Relaxed surfaces of Cu2V2O7 (Fdd2)

Miller indices refer to the conventional cell with roughly a = 8.4 Å, b = 20.7 Å, c = 6.4 Å. A slab's termination, or an adsorbate's site, needn't be the most stable one. Unless it was free, the lattice is the bulk crystal's, which may come from another functional.

A (110) slab with O added as an adsorbate (8 Cu, 29 O and 8 V atoms), relaxed in r2SCAN with the first 28 atoms held:
45
Lattice="6.3712 0 0 0 11.1254 0 0 0 23.4094" pbc="T T F"
O 5.162 6.166 5.707
O 3.175 4.376 5.879
O 3.652 1.231 6.342
Cu 1.518 3.935 6.407
V 4.642 4.954 6.574
O 6.039 3.82 6.734
V 3.167 1.556 7.809
O 1.714 2.618 7.752
O 4.152 5.562 8.225
Cu 6.264 2.658 8.302
O 2.706 0.043 8.659
O 4.454 2.348 8.651
O 4.385 8.955 8.829
O 1.659 8.496 9.24
Cu 6.171 8.835 9.285
V 2.995 9.633 9.458
O 6.119 6.898 9.656
V 4.649 5.994 9.824
O 0.011 10.649 9.817
Cu 1.627 6.747 10.05
O 0.26 2.542 10.233
O 1.772 4.856 10.206
O 4.957 4.626 10.701
O 3.446 6.94 10.675
Cu 4.812 2.736 10.858
V 1.463 3.489 11.085
O 3.196 9.959 11.092
O 2.933 2.585 11.252
V 6.178 10.967 11.453
Cu 2.985 0.648 11.625
O 4.847 0.982 11.672
O 1.197 0.52 12.081
O 1.292 7.147 12.267
O 5.894 9.425 12.254
Cu 3.094 6.798 12.596
O 0.958 3.949 12.661
O 4.911 6.825 13.14
V 6.356 7.909 13.097
O 2.869 5.498 14.098
V 1.514 4.39 14.383
Cu 4.739 5.407 14.391
O 0.448 8.225 14.575
O 1.83 2.615 14.673
O 0.072 5.076 14.919
O 2.165 3.433 15.765

A (110) slab with O added as an adsorbate (8 Cu, 29 O and 8 V atoms), relaxed in r2SCAN with the first 28 atoms held:
45
Lattice="6.3712 0 0 0 11.1254 0 0 0 23.4094" pbc="T T F"
O 5.162 6.166 5.707
O 3.175 4.376 5.879
O 3.652 1.231 6.342
Cu 1.518 3.935 6.407
V 4.642 4.954 6.574
O 6.039 3.82 6.734
V 3.167 1.556 7.809
O 1.714 2.618 7.752
O 4.152 5.562 8.225
Cu 6.264 2.658 8.302
O 2.706 0.043 8.659
O 4.454 2.348 8.651
O 4.385 8.955 8.829
O 1.659 8.496 9.24
Cu 6.171 8.835 9.285
V 2.995 9.633 9.458
O 6.119 6.898 9.656
V 4.649 5.994 9.824
O 0.011 10.649 9.817
Cu 1.627 6.747 10.05
O 0.26 2.542 10.233
O 1.772 4.856 10.206
O 4.957 4.626 10.701
O 3.446 6.94 10.675
Cu 4.812 2.736 10.858
V 1.463 3.489 11.085
O 3.196 9.959 11.092
O 2.933 2.585 11.252
V 6.192 10.988 11.448
Cu 2.994 0.647 11.628
O 4.849 0.99 11.671
O 1.209 0.546 12.077
O 5.929 9.452 12.241
O 1.257 7.084 12.285
Cu 3.077 6.783 12.624
O 0.923 3.875 12.688
V 0.001 7.949 13.116
O 4.868 6.981 13.237
O 2.954 5.376 14.007
V 1.552 4.329 14.336
Cu 4.926 5.468 14.346
O 0.519 8.287 14.57
O 2.161 3.126 15.134
O 5.989 4.127 15.132
O 0.337 5.365 15.366

A (110) slab with O added as an adsorbate (8 Cu, 29 O and 8 V atoms), relaxed in r2SCAN with the first 28 atoms held:
45
Lattice="6.3712 0 0 0 11.1254 0 0 0 23.4094" pbc="T T F"
O 5.162 6.166 5.707
O 3.175 4.376 5.879
O 3.652 1.231 6.342
Cu 1.518 3.935 6.407
V 4.642 4.954 6.574
O 6.039 3.82 6.734
V 3.167 1.556 7.809
O 1.714 2.618 7.752
O 4.152 5.562 8.225
Cu 6.264 2.658 8.302
O 2.706 0.043 8.659
O 4.454 2.348 8.651
O 4.385 8.955 8.829
O 1.659 8.496 9.24
Cu 6.171 8.835 9.285
V 2.995 9.633 9.458
O 6.119 6.898 9.656
V 4.649 5.994 9.824
O 0.011 10.649 9.817
Cu 1.627 6.747 10.05
O 0.26 2.542 10.233
O 1.772 4.856 10.206
O 4.957 4.626 10.701
O 3.446 6.94 10.675
Cu 4.812 2.736 10.858
V 1.463 3.489 11.085
O 3.196 9.959 11.092
O 2.933 2.585 11.252
V 6.171 10.959 11.455
Cu 2.981 0.652 11.627
O 4.845 0.977 11.663
O 1.192 0.505 12.077
O 1.346 7.24 12.204
O 5.875 9.408 12.259
Cu 3.131 7.017 12.542
O 0.973 3.931 12.658
O 4.898 6.762 12.987
V 6.328 7.879 13.064
O 2.808 6.701 14.244
V 1.065 4.161 14.497
Cu 4.172 5.591 14.481
O 0.347 8.17 14.558
O 5.993 5.078 14.779
O 2.828 4.424 14.931
O 0.82 2.725 15.099

A (110) slab with O added as an adsorbate (8 Cu, 29 O and 8 V atoms), relaxed in r2SCAN with the first 28 atoms held:
45
Lattice="6.3712 0 0 0 11.1254 0 0 0 23.4094" pbc="T T F"
O 5.162 6.166 5.707
O 3.175 4.376 5.879
O 3.652 1.231 6.342
Cu 1.518 3.935 6.407
V 4.642 4.954 6.574
O 6.039 3.82 6.734
V 3.167 1.556 7.809
O 1.714 2.618 7.752
O 4.152 5.562 8.225
Cu 6.264 2.658 8.302
O 2.706 0.043 8.659
O 4.454 2.348 8.651
O 4.385 8.955 8.829
O 1.659 8.496 9.24
Cu 6.171 8.835 9.285
V 2.995 9.633 9.458
O 6.119 6.898 9.656
V 4.649 5.994 9.824
O 0.011 10.649 9.817
Cu 1.627 6.747 10.05
O 0.26 2.542 10.233
O 1.772 4.856 10.206
O 4.957 4.626 10.701
O 3.446 6.94 10.675
Cu 4.812 2.736 10.858
V 1.463 3.489 11.085
O 3.196 9.959 11.092
O 2.933 2.585 11.252
V 6.168 10.941 11.462
Cu 2.965 0.688 11.635
O 4.836 0.963 11.666
O 0.79 6.917 12.049
O 1.191 0.481 12.101
O 5.813 9.397 12.251
Cu 3.815 8.769 12.462
O 0.927 3.93 12.665
V 0.29 7.844 13.244
O 1.981 8.955 13.327
O 4.806 7.702 13.603
V 1.261 4.816 14.245
O 2.907 5.273 14.341
Cu 4.551 6.006 14.302
O 0.058 6.159 14.419
O 1.695 8.085 14.385
O 0.946 3.772 15.385

A (110) slab with Cl added as an adsorbate (1 Cl, 8 Cu, 28 O and 8 V atoms, net moment 1 μB), relaxed in r2SCAN with the first 28 atoms held:
45
Lattice="6.3712 0 0 0 11.1254 0 0 0 23.4094" pbc="T T F"
O 5.162 6.166 5.707
O 3.175 4.376 5.879
O 3.652 1.231 6.342
Cu 1.518 3.935 6.407
V 4.642 4.954 6.574
O 6.039 3.82 6.734
V 3.167 1.556 7.809
O 1.714 2.618 7.752
O 4.152 5.562 8.225
Cu 6.264 2.658 8.302
O 2.706 0.043 8.659
O 4.454 2.348 8.651
O 4.385 8.955 8.829
O 1.659 8.496 9.24
Cu 6.171 8.835 9.285
V 2.995 9.633 9.458
O 6.119 6.898 9.656
V 4.649 5.994 9.824
O 0.011 10.649 9.817
Cu 1.627 6.747 10.05
O 0.26 2.542 10.233
O 1.772 4.856 10.206
O 4.957 4.626 10.701
O 3.446 6.94 10.675
Cu 4.812 2.736 10.858
V 1.463 3.489 11.085
O 3.196 9.959 11.092
O 2.933 2.585 11.252
V 6.169 10.989 11.452
Cu 2.978 0.652 11.643
O 4.831 0.998 11.656
O 1.197 0.52 12.098
O 1.243 7.498 12.129
O 5.809 9.497 12.267
Cu 3.038 7.587 12.528
O 0.975 3.914 12.698
V 0.078 8.104 13.258
O 4.601 7.611 13.49
O 2.823 5.871 13.812
V 1.338 4.985 14.103
Cu 4.618 5.892 14.124
O 0.028 6.223 14.207
O 0.851 8.792 14.449
Cl 4.704 3.859 14.692
O 1.468 4.134 15.41

A (110) slab with Cl added as an adsorbate (1 Cl, 8 Cu, 28 O and 8 V atoms, net moment 1 μB), relaxed in r2SCAN with the first 28 atoms held:
45
Lattice="6.3712 0 0 0 11.1254 0 0 0 23.4094" pbc="T T F"
O 5.162 6.166 5.707
O 3.175 4.376 5.879
O 3.652 1.231 6.342
Cu 1.518 3.935 6.407
V 4.642 4.954 6.574
O 6.039 3.82 6.734
V 3.167 1.556 7.809
O 1.714 2.618 7.752
O 4.152 5.562 8.225
Cu 6.264 2.658 8.302
O 2.706 0.043 8.659
O 4.454 2.348 8.651
O 4.385 8.955 8.829
O 1.659 8.496 9.24
Cu 6.171 8.835 9.285
V 2.995 9.633 9.458
O 6.119 6.898 9.656
V 4.649 5.994 9.824
O 0.011 10.649 9.817
Cu 1.627 6.747 10.05
O 0.26 2.542 10.233
O 1.772 4.856 10.206
O 4.957 4.626 10.701
O 3.446 6.94 10.675
Cu 4.812 2.736 10.858
V 1.463 3.489 11.085
O 3.196 9.959 11.092
O 2.933 2.585 11.252
V 6.173 10.963 11.458
Cu 2.983 0.645 11.662
O 4.837 0.989 11.669
O 1.197 0.505 12.099
O 5.857 9.432 12.209
O 1.585 7.711 12.28
Cu 3.381 7.609 12.457
O 0.934 3.902 12.674
O 5.04 7.004 12.68
V 0.191 8.069 13.232
O 3.12 5.264 14.051
Cu 4.864 5.764 14.091
V 1.465 4.833 14.163
O 0.293 6.186 14.229
Cl 3.468 8.573 14.339
O 0.487 8.803 14.59
O 1.192 3.896 15.404

A (110) slab (8 Cu, 28 O and 8 V atoms), relaxed in r2SCAN with the first 28 atoms held:
44
Lattice="6.3712 0 0 0 11.1254 0 0 0 23.4094" pbc="T T F"
O 5.162 6.166 5.707
O 3.175 4.376 5.879
O 3.652 1.231 6.342
Cu 1.518 3.935 6.407
V 4.642 4.954 6.574
O 6.039 3.82 6.734
V 3.167 1.556 7.809
O 1.714 2.618 7.752
O 4.152 5.562 8.225
Cu 6.264 2.658 8.302
O 2.706 0.043 8.659
O 4.454 2.348 8.651
O 4.385 8.955 8.829
O 1.659 8.496 9.24
Cu 6.171 8.835 9.285
V 2.995 9.633 9.458
O 6.119 6.898 9.656
V 4.649 5.994 9.824
O 0.011 10.649 9.817
Cu 1.627 6.747 10.05
O 0.26 2.542 10.233
O 1.772 4.856 10.206
O 4.957 4.626 10.701
O 3.446 6.94 10.675
Cu 4.812 2.736 10.858
V 1.463 3.489 11.085
O 3.196 9.959 11.092
O 2.933 2.585 11.252
V 6.182 10.976 11.451
Cu 2.986 0.647 11.625
O 4.845 0.986 11.667
O 1.201 0.529 12.08
O 1.266 7.133 12.257
O 5.894 9.444 12.253
Cu 3.075 6.824 12.604
O 0.969 3.919 12.684
V 6.35 7.925 13.099
O 4.897 6.866 13.154
O 2.85 5.668 14.173
V 1.454 4.532 14.336
Cu 4.698 5.55 14.504
O 0.462 8.241 14.569
O 6.358 5.117 15.026
O 1.979 3.324 15.208
